Relaxed structures from a DFT study of an adatom of F on free-standing monolayer h-BN

They can include metastable forms and reference structures, such as a clean host or a free molecule. Learned potentials proposed many of the starting structures, and made any amorphous part.

A slab (B81FN81, charge -1), relaxed in rev-vdW-DF2:
163
Lattice="22.5838 0 0 -11.2919 19.5581 0 0 0 16" pbc="T T F"
B 10.036 -0.001 6.892
B 12.548 -0.001 6.89
N 7.527 1.447 6.919
N 10.037 1.448 6.9
N 12.547 1.448 6.898
N 15.057 1.447 6.915
B 6.265 2.169 6.944
B 8.779 2.171 6.911
B 11.292 2.171 6.902
B 13.805 2.171 6.908
B 16.319 2.169 6.941
N 6.272 3.621 6.937
N 8.782 3.621 6.915
N 11.292 3.621 6.908
N 13.802 3.621 6.913
N 16.312 3.621 6.935
B 5.011 4.341 6.942
B 7.523 4.343 6.922
B 10.036 4.345 6.912
B 12.548 4.345 6.911
B 15.061 4.343 6.92
B 17.573 4.341 6.94
N -2.508 5.797 6.914
N 0 5.799 6.914
N 2.508 5.797 6.914
N 5.017 5.795 6.916
N 7.527 5.795 6.915
N 10.037 5.795 6.914
N 12.547 5.795 6.914
N 15.057 5.795 6.914
N 17.567 5.795 6.915
B -3.76 6.517 6.905
B -1.253 6.517 6.901
B 1.253 6.517 6.901
B 3.76 6.517 6.905
B 6.269 6.517 6.909
B 8.781 6.519 6.913
B 11.292 6.519 6.915
B 13.803 6.519 6.913
B 16.314 6.517 6.91
N -3.763 7.969 6.889
N -1.254 7.971 6.88
N 1.255 7.971 6.879
N 3.763 7.969 6.887
N 6.272 7.968 6.899
N 8.782 7.968 6.911
N 11.292 7.969 6.917
N 13.802 7.968 6.912
N 16.311 7.968 6.901
B -5.017 8.692 6.892
B -2.508 8.692 6.88
B 0 8.692 6.874
B 2.508 8.692 6.878
B 5.017 8.692 6.89
B 7.527 8.693 6.904
B 10.037 8.695 6.916
B 12.547 8.695 6.917
B 15.057 8.693 6.906
N -5.018 10.142 6.886
N -2.509 10.142 6.872
N 0 10.143 6.866
N 2.509 10.142 6.87
N 5.018 10.142 6.883
N 7.527 10.142 6.903
N 10.037 10.142 6.921
N 12.547 10.142 6.922
N 15.056 10.142 6.905
B -6.273 10.867 6.896
B -3.763 10.866 6.878
B -1.254 10.866 6.868
B 1.254 10.865 6.866
B 3.764 10.866 6.875
B 6.273 10.867 6.893
B 8.783 10.87 6.916
B 11.292 10.871 6.93
B 13.801 10.87 6.918
N -6.272 12.314 6.897
N -3.763 12.314 6.877
N -1.254 12.315 6.866
N 1.254 12.315 6.864
N 3.763 12.314 6.872
N 6.272 12.314 6.893
N 8.782 12.316 6.924
N 11.292 12.316 6.947
N 13.802 12.316 6.927
B -7.528 13.043 6.917
B -5.019 13.04 6.888
B -2.509 13.039 6.871
B 0 13.039 6.865
B 2.509 13.039 6.868
B 5.019 13.04 6.883
B 7.528 13.043 6.913
N -7.526 14.487 6.927
N -5.016 14.486 6.89
N -2.508 14.487 6.873
N 0 14.487 6.866
N 2.508 14.487 6.869
N 5.016 14.486 6.885
N 7.526 14.487 6.922
B -6.274 15.214 6.913
B -3.765 15.212 6.883
B -1.255 15.212 6.871
B 1.255 15.212 6.869
B 3.765 15.212 6.878
B 6.274 15.214 6.908
N -6.27 16.658 6.925
N -3.762 16.659 6.888
N -1.254 16.66 6.875
N 1.254 16.66 6.873
N 3.762 16.659 6.883
N 6.27 16.658 6.92
B -5.021 17.385 6.911
B -2.51 17.384 6.885
B 0 17.384 6.877
B 2.511 17.384 6.881
B 5.021 17.385 6.905
N -5.017 18.832 6.922
N -2.509 18.833 6.892
N 0 18.833 6.884
N 2.509 18.833 6.889
N 5.018 18.832 6.916
B -3.768 19.556 6.91
B 3.768 19.556 6.906
N 5.017 1.447 6.977
N 17.567 1.447 6.974
B 3.749 2.164 7.023
B 18.835 2.164 7.02
N -1.254 3.626 6.99
N 1.254 3.626 6.991
N 3.762 3.621 6.975
N 18.822 3.621 6.973
B -2.502 4.341 6.957
B 0 4.342 6.966
B 2.502 4.341 6.959
B 10.038 13.048 6.951
B 12.546 13.048 6.953
N 10.037 14.489 6.984
N 12.547 14.489 6.986
B -8.784 15.221 6.97
B 8.784 15.221 6.967
B 11.292 15.23 7.031
N -8.778 16.659 7.002
N 8.779 16.659 6.998
B -7.532 17.387 6.976
B 7.532 17.387 6.971
N -7.525 18.831 6.999
N 7.525 18.831 6.994
B -6.282 19.554 6.965
B 6.282 19.554 6.96
N 2.509 1.449 7.111
N 20.075 1.449 7.109
B -1.235 2.164 7.113
B 1.235 2.164 7.114
N 11.292 16.661 7.118
B -10.036 17.406 7.122
B 10.036 17.407 7.12
B -8.8 19.546 7.118
B 8.8 19.546 7.115
N 0 1.469 7.221
N -10.02 18.824 7.226
N 10.02 18.824 7.224
B 0 0.001 7.681
F -0.001 0.003 9.136
